Relaxed structures: Pb(111) on TaN(110) (rock salt structure)

The metal film is strained to fit the substrate, and the learned potential PET-MAD placed it. DFT then relaxed the substrate's upper half and the film's two nearest planes, with the rest of the film rigid.

The substrate's slab alone (36 N and 36 Ta atoms), relaxed in r2SCAN+rVV10:
72
Lattice="6.2042 0 0 0 13.1611 0 0 0 30.2198" pbc="T T F"
N 0 2.274 5.5
N 3.102 2.274 5.5
N 0 6.661 5.5
N 3.102 6.661 5.5
N 0 11.048 5.5
N 3.102 11.048 5.5
Ta 0 0.008 5.679
Ta 3.102 0.008 5.679
Ta 0 4.395 5.679
Ta 3.102 4.395 5.679
Ta 0 8.782 5.679
Ta 3.102 8.782 5.679
Ta 1.551 2.477 6.866
Ta 4.653 2.477 6.866
Ta 1.551 6.864 6.866
Ta 4.653 6.864 6.866
Ta 1.551 11.251 6.866
Ta 4.653 11.251 6.866
N 1.551 0.369 7.075
N 4.653 0.369 7.075
N 1.551 4.756 7.075
N 4.653 4.756 7.075
N 1.551 9.143 7.075
N 4.653 9.143 7.075
Ta 0 0 8.581
Ta 3.102 0 8.581
N 0 2.193 8.581
N 3.102 2.193 8.581
Ta 0 4.387 8.581
Ta 3.102 4.387 8.581
N 0 6.581 8.581
N 3.102 6.581 8.581
Ta 0 8.774 8.581
Ta 3.102 8.774 8.581
N 0 10.968 8.581
N 3.102 10.968 8.581
Ta 1.552 2.44 10.043
Ta 4.653 2.47 10.043
Ta 1.552 6.882 10.036
N 4.654 9.081 10.024
Ta 1.551 11.255 10.04
Ta 4.654 11.291 10
N 1.551 0.276 10.11
N 4.653 4.66 10.134
Ta 4.653 6.814 10.121
N 4.653 0.29 10.184
N 1.551 4.655 10.162
N 1.55 9.074 10.157
N 0.027 2.271 11.609
N 3.075 2.271 11.61
N 0.003 6.613 11.629
N 3.099 6.612 11.63
N 3.134 11.091 11.582
N 6.172 11.091 11.583
Ta 3.204 8.905 11.743
Ta 6.101 8.906 11.744
Ta 0.035 0.121 11.881
Ta 3.067 0.12 11.882
Ta 3.119 4.462 11.887
Ta 6.187 4.462 11.887
N 4.653 0.118 13.037
Ta 1.551 6.975 13.025
Ta 1.551 11.251 13.045
Ta 1.551 2.078 13.098
Ta 4.653 2.612 13.057
N 1.55 4.541 13.079
Ta 4.652 6.824 13.085
N 1.551 8.955 13.113
Ta 4.653 10.796 13.081
N 4.653 4.681 13.329
N 1.551 0.087 13.48
N 4.652 8.845 13.466

The strained film alone (32 Pb atoms), relaxed in r2SCAN+rVV10:
32
Lattice="6.2042 0 0 0 13.1611 0 0 0 30.2198" pbc="T T F"
Pb 3.818 2.326 15.742
Pb 0.71 3.995 15.741
Pb 3.819 5.589 15.723
Pb 0.722 7.273 15.736
Pb 0.716 10.534 15.735
Pb 3.817 12.212 15.74
Pb 0.708 0.66 15.758
Pb 3.814 8.911 15.755
Pb 2.883 0.682 18.492
Pb 5.964 2.331 18.494
Pb 2.88 3.973 18.49
Pb 5.976 5.623 18.5
Pb 2.866 7.261 18.486
Pb 5.989 8.911 18.484
Pb 2.866 10.553 18.501
Pb 5.975 12.204 18.506
Pb 4.646 0.682 21.508
Pb 1.544 2.328 21.508
Pb 4.646 3.973 21.508
Pb 1.544 5.618 21.508
Pb 4.646 7.263 21.508
Pb 1.544 8.908 21.508
Pb 4.646 10.553 21.508
Pb 1.544 12.198 21.508
Pb 0.51 0.683 24.368
Pb 3.612 2.328 24.368
Pb 0.51 3.973 24.368
Pb 3.612 5.618 24.368
Pb 0.51 7.263 24.368
Pb 3.612 8.908 24.368
Pb 0.51 10.553 24.368
Pb 3.612 12.198 24.368

The substrate's slab alone (36 N and 36 Ta atoms), relaxed in r2SCAN+rVV10:
72
Lattice="6.2042 0 0 0 13.1611 0 0 0 30.2198" pbc="T T F"
N 0 2.274 5.5
N 3.102 2.274 5.5
N 0 6.661 5.5
N 3.102 6.661 5.5
N 0 11.048 5.5
N 3.102 11.048 5.5
Ta 0 0.008 5.679
Ta 3.102 0.008 5.679
Ta 0 4.395 5.679
Ta 3.102 4.395 5.679
Ta 0 8.782 5.679
Ta 3.102 8.782 5.679
Ta 1.551 2.477 6.866
Ta 4.653 2.477 6.866
Ta 1.551 6.864 6.866
Ta 4.653 6.864 6.866
Ta 1.551 11.251 6.866
Ta 4.653 11.251 6.866
N 1.551 0.369 7.075
N 4.653 0.369 7.075
N 1.551 4.756 7.075
N 4.653 4.756 7.075
N 1.551 9.143 7.075
N 4.653 9.143 7.075
Ta 0 0 8.581
Ta 3.102 0 8.581
N 0 2.193 8.581
N 3.102 2.193 8.581
Ta 0 4.387 8.581
Ta 3.102 4.387 8.581
N 0 6.581 8.581
N 3.102 6.581 8.581
Ta 0 8.774 8.581
Ta 3.102 8.774 8.581
N 0 10.968 8.581
N 3.102 10.968 8.581
N 1.552 0.276 10.101
N 4.654 0.276 10.101
Ta 1.55 2.451 10.081
Ta 4.652 2.451 10.081
N 1.552 4.663 10.101
N 4.654 4.663 10.101
Ta 1.55 6.838 10.081
Ta 4.652 6.838 10.081
N 1.552 9.05 10.101
N 4.654 9.05 10.101
Ta 1.55 11.225 10.081
Ta 4.652 11.225 10.081
N 0 2.098 11.579
N 3.102 2.098 11.579
N 0 6.485 11.579
N 3.102 6.485 11.579
N 0 10.872 11.579
N 3.102 10.872 11.579
Ta 0 4.382 11.807
Ta 3.103 4.382 11.807
Ta 0 8.769 11.807
Ta 3.103 8.769 11.807
Ta 0 13.156 11.807
Ta 3.103 13.156 11.807
Ta 1.551 2.448 12.992
Ta 4.653 2.448 12.992
Ta 1.551 6.835 12.992
Ta 4.653 6.835 12.992
Ta 1.551 11.222 12.992
Ta 4.653 11.222 12.992
N 1.551 0.194 13.181
N 4.654 0.194 13.181
N 1.551 4.581 13.181
N 4.654 4.581 13.181
N 1.551 8.968 13.181
N 4.654 8.968 13.181

The strained film alone (32 Pb atoms), relaxed in r2SCAN+rVV10:
32
Lattice="6.2042 0 0 0 13.1611 0 0 0 30.2198" pbc="T T F"
Pb 1.665 0.549 15.369
Pb 4.767 2.194 15.369
Pb 1.665 3.839 15.369
Pb 4.767 5.484 15.369
Pb 1.665 7.129 15.369
Pb 4.767 8.774 15.369
Pb 1.665 10.419 15.369
Pb 4.767 12.065 15.369
Pb 3.721 0.542 18.151
Pb 0.619 2.187 18.151
Pb 3.722 3.833 18.151
Pb 0.619 5.478 18.151
Pb 3.721 7.123 18.151
Pb 0.619 8.768 18.151
Pb 3.721 10.413 18.151
Pb 0.619 12.058 18.151
Pb 5.355 0.546 21.208
Pb 2.253 2.191 21.208
Pb 5.355 3.836 21.208
Pb 2.253 5.481 21.208
Pb 5.355 7.126 21.208
Pb 2.253 8.771 21.208
Pb 5.355 10.416 21.208
Pb 2.253 12.062 21.208
Pb 1.219 0.546 24.068
Pb 4.321 2.191 24.068
Pb 1.219 3.836 24.068
Pb 4.321 5.481 24.068
Pb 1.219 7.126 24.068
Pb 4.321 8.771 24.068
Pb 1.219 10.417 24.068
Pb 4.321 12.062 24.068
